Relaxed structures: Fm-3m Cu(111) on Fm-3m Na2Te(111)

4 cells of Cu(111) on 1 of Na2Te(111), with [1-10] along [10-1]; the film is strained by +1.2% and +1.2% in the plane and −0.7% along its normal. The learned potential PET-MAD placed the film on the substrate, for up to three pairs of terminations. DFT then relaxed up to 6 Å on each side of the interface, with the rest of the substrate held and the rest of the film rigid, and the same atoms of each slab alone.

The interface (Cu24Na10Te5), relaxed in r2SCAN+rVV10:
39
Lattice="5.1078 0 0 -2.5539 4.4234 0 0 0 44.8" pbc="T T F"
Na 2.556 1.477 7.281
Te 0.004 2.951 8.15
Na 0.007 0.006 9.251
Na -0.004 2.945 11.313
Te 0 0 12.361
Na 2.554 1.474 13.404
Na 0 0 15.489
Te 2.554 1.474 16.532
Na 0 2.949 17.574
Na 2.554 1.474 19.66
Te 0 2.949 20.702
Na 2.553 4.423 21.645
Na -0.007 2.944 23.808
Te 2.545 4.419 24.727
Na 2.544 1.471 25.17
Cu -0.025 1.447 27.461
Cu -1.306 3.666 27.462
Cu 1.256 3.666 27.467
Cu 2.524 1.454 27.718
Cu -0.038 2.931 29.474
Cu 1.209 0.704 29.564
Cu 3.821 0.704 29.567
Cu 2.516 2.967 29.565
Cu 5.04 0 31.606
Cu 1.203 2.215 31.557
Cu 3.769 2.214 31.565
Cu -0.067 4.417 31.565
Cu -0.082 1.483 33.607
Cu 2.472 1.483 33.607
Cu -1.359 3.694 33.607
Cu 1.195 3.694 33.607
Cu 1.19 0.738 35.625
Cu 3.744 0.738 35.625
Cu -0.087 2.95 35.625
Cu 2.467 2.95 35.625
Cu 2.468 0.001 37.634
Cu 5.021 0.001 37.634
Cu 1.191 2.213 37.634
Cu 3.745 2.213 37.634

The strained slab of Fm-3m Cu(111) alone (Cu24), relaxed in r2SCAN+rVV10:
24
Lattice="5.1078 0 0 -2.5539 4.4234 0 0 0 24" pbc="T T F"
Cu -0.02 1.44 6.94
Cu 2.534 1.44 6.94
Cu -1.297 3.652 6.94
Cu 1.257 3.652 6.94
Cu 1.256 0.703 8.948
Cu 3.81 0.703 8.948
Cu -0.021 2.915 8.948
Cu 2.533 2.915 8.948
Cu 1.238 2.187 10.977
Cu 3.792 2.187 10.977
Cu -0.039 4.399 10.977
Cu 2.515 4.399 10.977
Cu -0.046 1.454 13.007
Cu 2.508 1.454 13.007
Cu -1.323 3.666 13.007
Cu 1.231 3.666 13.007
Cu 1.226 0.71 15.024
Cu 3.78 0.71 15.024
Cu -0.051 2.922 15.024
Cu 2.503 2.922 15.024
Cu 1.227 2.185 17.034
Cu 3.781 2.185 17.034
Cu -0.05 4.397 17.034
Cu 2.504 4.397 17.034
